Relaxed surfaces of VOBr (Pmmn)

Miller indices refer to the conventional cell with roughly a = 3.4 Å, b = 3.8 Å, c = 8.4 Å. A slab's termination, or an adsorbate's site, needn't be the most stable one. Unless it was free, the lattice is the bulk crystal's, which may come from another functional.

A (001) slab (8 Br, 8 O and 8 V atoms), relaxed in r2SCAN+rVV10:
24
Lattice="5.04 0 0 -0.4927 5.0724 0 0 0 28.4349" pbc="T T F"
Br 1.26 0 7.28
Br 3.534 2.536 7.28
V 2.397 1.268 9.126
V -0.369 3.804 9.126
O 3.78 0 9.671
O 1.014 2.536 9.671
O 1.26 0 10.369
O 3.534 2.536 10.369
V -0.123 1.268 10.914
V 2.151 3.804 10.914
Br 3.78 0 12.76
Br 1.014 2.536 12.76
Br 1.26 0 15.675
Br 3.534 2.536 15.675
V 2.397 1.268 17.521
V -0.369 3.804 17.521
O 3.78 0 18.066
O 1.014 2.536 18.066
O 1.26 0 18.764
O 3.534 2.536 18.764
V -0.123 1.268 19.308
V 2.151 3.804 19.308
Br 3.78 0 21.155
Br 1.014 2.536 21.155
